Relaxed structures: I4/mcm W2B(211) on Pm-3m BaSnO3(100)

2 cells of W2B(211) on 4 of BaSnO3(100), with [11-3] along [010]; the film is strained by +1.8% and +0.5% in the plane and −0.5% along its normal. The learned potential PET-MAD placed the film on the substrate, for up to three pairs of terminations. DFT then relaxed up to 6 Å on each side of the interface, with the rest of the substrate held and the rest of the film rigid, and the same atoms of each slab alone.

The interface (24 B, 20 Ba, 60 O, 20 Sn and 48 W atoms), relaxed in r2SCAN+rVV10:
172
Lattice="-8.2465 0 0 -4.1233 -8.2465 0 0 0 46.08" pbc="T T F"
O -10.311 -6.186 6.929
O -6.188 -6.186 6.929
O -6.188 -2.063 6.929
O -2.065 -2.063 6.929
Ba -8.245 -4.125 7.053
Ba -4.122 -4.125 7.053
Ba -8.245 -0.001 7.053
Ba -4.122 -0.001 7.053
Sn -10.309 -6.187 8.968
O -8.246 -6.187 8.989
Sn -6.186 -6.187 8.968
O -4.123 -6.187 8.989
O -10.308 -4.125 8.99
O -6.184 -4.125 8.99
O -8.246 -2.063 8.989
Sn -6.186 -2.064 8.968
O -4.123 -2.063 8.989
Sn -2.063 -2.064 8.968
O -6.184 -0.002 8.99
O -2.061 -0.002 8.99
O -10.309 -6.184 11.039
O -6.186 -6.184 11.039
O -6.186 -2.061 11.039
O -2.063 -2.061 11.039
Ba -8.249 -4.126 11.068
Ba -4.126 -4.126 11.068
Ba -4.126 -0.003 11.068
Ba -0.003 -0.003 11.068
Sn -10.308 -6.185 13.102
O -8.246 -6.185 13.102
Sn -6.185 -6.185 13.102
O -4.123 -6.185 13.102
O -6.185 -4.123 13.102
O -2.062 -4.123 13.102
O -8.246 -2.062 13.102
Sn -6.185 -2.062 13.102
O -4.123 -2.062 13.102
Sn -2.062 -2.062 13.102
O -6.185 0 13.102
O -2.062 0 13.102
O -10.308 -6.185 15.164
O -6.185 -6.185 15.164
Ba -8.247 -4.123 15.164
Ba -4.123 -4.123 15.164
O -6.185 -2.062 15.164
O -2.062 -2.062 15.164
Ba -4.123 0 15.164
Ba 0 0 15.164
Sn -10.308 -6.185 17.226
O -8.246 -6.185 17.226
Sn -6.185 -6.185 17.226
O -4.123 -6.185 17.226
O -6.185 -4.123 17.226
O -2.062 -4.123 17.226
O -8.246 -2.062 17.226
Sn -6.185 -2.062 17.226
O -4.123 -2.062 17.226
Sn -2.062 -2.062 17.226
O -6.185 0 17.226
O -2.062 0 17.226
O -10.308 -6.185 19.287
O -6.185 -6.185 19.287
Ba -8.247 -4.123 19.287
Ba -4.123 -4.123 19.287
O -6.185 -2.062 19.287
O -2.062 -2.062 19.287
Ba -4.123 0 19.287
Ba 0 0 19.287
O -6.132 -8.231 21.311
O -8.264 -6.215 21.283
O -4.112 -2.047 21.26
Sn -2.059 -2.039 21.342
O -10.324 -8.242 21.372
Sn -10.305 -6.168 21.359
Sn -6.207 -6.194 21.364
O -4.127 -6.143 21.413
O -10.289 -4.109 21.413
O -6.192 -4.14 21.422
O -8.224 -2.106 21.397
Sn -6.155 -2.08 21.359
Ba -8.154 -0.009 23.216
Ba -8.317 -8.221 23.415
Ba -8.277 -4.245 23.386
Ba -4.098 -4.067 23.365
O -2.247 -1.853 23.42
O -6.529 -6.295 23.483
O -10.143 -6.181 23.529
O -5.852 -2.017 23.474
O -4.25 -6.315 24.741
O -8.103 -2.152 24.758
Sn -1.697 -1.812 25.396
Sn -6.154 -6.194 25.529
O -5.788 -4.179 25.496
O -2.326 -3.802 25.497
Sn -6.24 -2.171 25.521
Sn -10.677 -6.053 25.586
O -6.234 -0.052 25.913
O -8.401 -5.636 26.012
O -7.365 -7.929 26.114
O -4.25 -2.19 26.316
W -8.759 -7.367 27.484
B -4.917 -6.8 27.527
W -2.829 -3.359 27.453
B -7.065 -2.727 27.62
W -5.598 -4.584 27.848
W -1.955 -0.51 27.818
W -7.528 -0.44 27.782
W -8.268 -4.726 27.929
B -8.824 -2.43 28.23
W -11.101 -5.894 28.265
W -4.864 -1.799 28.261
B -6.764 -6.523 28.417
B -2.947 -2.067 29.486
B -9.175 -6.185 29.565
W -4.918 -6.769 29.776
W -6.978 -2.652 29.793
W -10.454 -8.137 30.03
W -7.718 -8.068 29.967
W -9.772 -3.897 29.978
W -4.277 -3.993 30.059
W -7.061 -5.273 30.398
W -0.862 -1.164 30.366
B -11.027 -5.867 30.561
B -4.887 -1.76 30.588
B -5.142 -5.508 31.763
B -7.205 -1.378 31.765
W -9.09 -6.117 31.909
W -2.918 -1.994 31.89
W -11.911 -7.408 32.197
W -5.731 -3.285 32.222
W -6.401 -7.477 32.276
W -8.458 -3.346 32.276
W -3.011 -4.615 32.57
W -5.072 -0.492 32.57
B -6.967 -5.233 32.722
B -0.782 -1.11 32.722
B -9.355 -4.873 33.944
B -3.17 -0.75 33.944
W -5.066 -5.494 34.097
W -7.128 -1.371 34.097
W -7.873 -6.746 34.39
W -1.688 -2.623 34.39
W -10.587 -6.848 34.454
W -4.402 -2.725 34.454
W -5.155 -8.095 34.746
W -7.216 -3.972 34.746
B -2.887 -4.609 34.88
B -4.949 -0.486 34.88
B -5.348 -4.246 36.157
B -7.41 -0.123 36.157
W -9.255 -4.836 36.344
W -3.07 -0.712 36.344
W -3.782 -6.079 36.605
W -5.844 -1.956 36.605
W -6.572 -6.238 36.681
W -8.633 -2.114 36.681
W -9.372 -7.453 36.865
W -3.187 -3.33 36.865
B -5.014 -8.088 37.036
B -7.076 -3.965 37.036
W -5.22 -4.217 38.486
W -7.282 -0.094 38.486
B -7.648 -7.701 38.73
W -8.092 -5.428 38.685
B -9.71 -3.577 38.73
W -1.907 -1.304 38.685
W -10.858 -5.557 38.809
W -4.673 -1.434 38.809
W -5.431 -6.853 38.924
W -7.492 -2.73 38.924
B -9.371 -7.38 39.151
B -3.186 -3.256 39.151

The strained slab of I4/mcm W2B(211) alone (24 B and 48 W atoms), relaxed in r2SCAN+rVV10:
72
Lattice="-8.2465 0 0 -4.1233 -8.2465 0 0 0 25.6" pbc="T T F"
B -4.84 -6.799 6.976
B -6.902 -2.676 6.976
W -8.799 -7.342 7.221
W -2.615 -3.219 7.221
W -5.423 -4.503 7.321
W -7.485 -0.38 7.321
B -6.585 -6.487 7.35
W -8.19 -4.619 7.446
B -8.647 -2.364 7.351
W -2.005 -0.496 7.446
W -11.069 -5.866 7.633
W -4.884 -1.743 7.633
B -9.193 -6.117 9.072
B -3.008 -1.994 9.072
W -4.88 -6.74 9.265
W -6.941 -2.617 9.265
W -10.445 -8.104 9.544
W -7.676 -7.968 9.458
W -4.26 -3.981 9.544
W -9.738 -3.844 9.457
W -7.031 -5.239 9.797
W -0.846 -1.116 9.797
B -10.988 -5.832 9.978
B -4.803 -1.709 9.978
B -5.136 -5.479 11.234
B -7.197 -1.356 11.234
W -9.075 -6.083 11.383
W -2.89 -1.96 11.383
W -11.883 -7.373 11.666
W -5.698 -3.249 11.666
W -6.358 -7.436 11.773
W -8.419 -3.313 11.773
W -2.991 -4.585 12.038
W -5.053 -0.461 12.038
B -6.948 -5.203 12.19
B -0.763 -1.079 12.19
B -9.336 -4.843 13.413
B -3.151 -0.719 13.413
W -5.047 -5.463 13.566
W -7.108 -1.34 13.566
W -10.568 -6.817 13.922
W -7.854 -6.715 13.858
W -4.383 -2.694 13.922
W -1.669 -2.592 13.858
W -5.135 -8.064 14.215
W -7.197 -3.941 14.215
B -2.868 -4.579 14.348
B -4.929 -0.455 14.348
B -5.329 -4.215 15.626
B -7.391 -0.092 15.626
W -9.235 -4.805 15.812
W -3.05 -0.682 15.812
W -6.553 -6.207 16.149
W -3.763 -6.048 16.074
W -8.614 -2.084 16.149
W -5.824 -1.925 16.074
W -9.353 -7.422 16.333
W -3.168 -3.299 16.333
B -4.995 -8.057 16.504
B -7.056 -3.934 16.504
W -5.201 -4.186 17.954
W -7.263 -0.063 17.954
B -7.629 -7.67 18.198
W -8.073 -5.397 18.153
B -9.69 -3.547 18.198
W -1.888 -1.274 18.153
W -10.839 -5.527 18.277
W -4.654 -1.403 18.277
W -5.412 -6.822 18.393
W -7.473 -2.699 18.393
B -9.352 -7.349 18.619
B -3.167 -3.226 18.619

The interface (24 B, 20 Ba, 60 O, 20 Sn and 48 W atoms), relaxed in r2SCAN+rVV10:
172
Lattice="-8.2465 0 0 -4.1233 -8.2465 0 0 0 48" pbc="T T F"
O -8.248 -6.188 7.441
O -4.124 -6.188 7.441
O -10.306 -4.125 7.441
O -6.182 -4.125 7.441
O -8.248 -2.064 7.441
O -4.124 -2.064 7.441
O -6.182 -0.002 7.441
O -2.059 -0.002 7.441
Sn -10.31 -6.186 7.46
Sn -6.187 -6.186 7.46
Sn -6.187 -2.063 7.46
Sn -2.063 -2.063 7.46
Ba -8.248 -4.127 9.432
Ba -4.125 -4.127 9.432
Ba -4.125 -0.003 9.432
Ba -0.002 -0.003 9.432
O -10.308 -6.186 9.486
O -6.185 -6.186 9.486
O -6.185 -2.063 9.486
O -2.062 -2.063 9.486
Sn -10.307 -6.187 11.548
O -8.246 -6.185 11.542
Sn -6.184 -6.187 11.548
O -4.122 -6.185 11.542
O -10.306 -4.125 11.543
O -6.183 -4.125 11.543
O -8.246 -2.062 11.542
Sn -6.184 -2.063 11.548
O -4.122 -2.062 11.542
Sn -2.061 -2.063 11.548
O -6.183 -0.002 11.543
O -2.059 -0.002 11.543
O -10.308 -6.185 13.602
O -6.185 -6.185 13.602
Ba -8.247 -4.123 13.602
Ba -4.123 -4.123 13.602
O -6.185 -2.062 13.602
O -2.062 -2.062 13.602
Ba -4.123 0 13.602
Ba 0 0 13.602
Sn -10.308 -6.185 15.664
O -8.246 -6.185 15.664
Sn -6.185 -6.185 15.664
O -4.123 -6.185 15.664
O -6.185 -4.123 15.664
O -2.062 -4.123 15.664
O -8.246 -2.062 15.664
Sn -6.185 -2.062 15.664
O -4.123 -2.062 15.664
Sn -2.062 -2.062 15.664
O -6.185 0 15.664
O -2.062 0 15.664
O -10.308 -6.185 17.726
O -6.185 -6.185 17.726
Ba -8.247 -4.123 17.726
Ba -4.123 -4.123 17.726
O -6.185 -2.062 17.726
O -2.062 -2.062 17.726
Ba -4.123 0 17.726
Ba 0 0 17.726
Sn -10.308 -6.185 19.787
O -8.246 -6.185 19.787
Sn -6.185 -6.185 19.787
O -4.123 -6.185 19.787
O -6.185 -4.123 19.787
O -2.062 -4.123 19.787
O -8.246 -2.062 19.787
Sn -6.185 -2.062 19.787
O -4.123 -2.062 19.787
Sn -2.062 -2.062 19.787
O -6.185 0 19.787
O -2.062 0 19.787
Ba -8.304 -8.243 21.815
O -6.146 -6.249 21.844
Ba -8.245 -4.125 21.828
Ba -4.12 -4.126 21.83
O -2.093 -2.01 21.843
Ba -8.189 -0.004 21.817
O -10.343 -6.119 21.885
O -6.151 -2.127 21.874
O -6.182 -0.008 23.812
O -8.225 -6.181 23.909
Sn -6.194 -6.215 23.853
O -8.269 -2.06 23.906
Sn -2.057 -2.026 23.852
Sn -10.303 -6.186 23.984
O -6.18 -4.178 24.033
Sn -6.175 -2.074 23.962
O -4.161 -6.174 24.1
O -2.099 -4.071 24.081
O -4.081 -2.061 24.067
O -6.171 -8.244 24.274
O -10.249 -6.289 25.984
Ba -8.334 -4.051 25.971
O -6.201 -2.051 25.957
Ba -4.207 -4.157 26.062
Ba -7.966 -0.013 26.053
Ba -4.224 -0.004 26.077
O -6.985 -6.02 27.026
O -1.385 -1.895 26.963
W -7.315 -5.913 28.812
W -1.304 -1.775 28.774
B -3.452 -5.376 28.989
B -5.507 -1.248 28.965
W -10.19 -7.186 29.279
W -6.795 -3.193 29.424
W -4.025 -3.066 29.351
W -4.719 -7.332 29.461
B -7.284 -0.946 29.455
B -5.198 -5.059 29.578
W -9.625 -4.443 29.612
W -3.466 -0.3 29.642
B -7.752 -4.699 30.981
B -1.575 -0.579 30.999
W -3.435 -5.284 31.236
W -5.517 -1.162 31.235
W -6.236 -6.514 31.422
W -8.297 -2.387 31.396
W -8.995 -6.625 31.479
W -2.803 -2.502 31.503
W -11.771 -7.91 31.76
W -5.592 -3.789 31.764
B -9.538 -4.361 31.923
B -3.366 -0.241 31.942
B -9.878 -8.127 33.194
B -3.696 -4.006 33.199
W -7.632 -4.599 33.34
W -1.446 -0.478 33.348
W -10.442 -5.901 33.62
W -4.269 -1.773 33.62
W -4.922 -5.975 33.717
W -6.992 -1.856 33.709
W -7.73 -7.236 33.993
W -9.791 -3.113 33.993
B -11.686 -7.854 34.145
B -5.501 -3.731 34.145
B -5.827 -7.494 35.367
B -7.889 -3.371 35.367
W -9.785 -8.115 35.52
W -3.6 -3.992 35.52
W -6.407 -5.244 35.813
W -8.469 -1.12 35.813
W -9.121 -5.346 35.877
W -2.936 -1.222 35.877
W -3.689 -6.593 36.17
W -5.75 -2.47 36.17
B -7.606 -7.23 36.303
B -9.668 -3.107 36.303
B -10.067 -6.867 37.581
B -3.882 -2.744 37.581
W -5.727 -7.457 37.767
W -7.789 -3.333 37.767
W -2.316 -4.577 38.029
W -4.378 -0.453 38.029
W -5.106 -4.735 38.104
W -7.168 -0.612 38.104
W -7.906 -5.95 38.288
W -1.721 -1.827 38.288
B -3.548 -6.586 38.459
B -5.61 -2.462 38.459
W -9.939 -6.838 39.909
W -3.754 -2.715 39.909
W -4.564 -8.049 40.108
W -6.626 -3.925 40.108
W -7.331 -8.178 40.232
B -6.182 -6.198 40.153
W -9.392 -4.055 40.232
B -8.244 -2.075 40.153
W -3.965 -5.351 40.348
W -6.027 -1.227 40.348
B -7.905 -5.877 40.574
B -1.72 -1.754 40.574
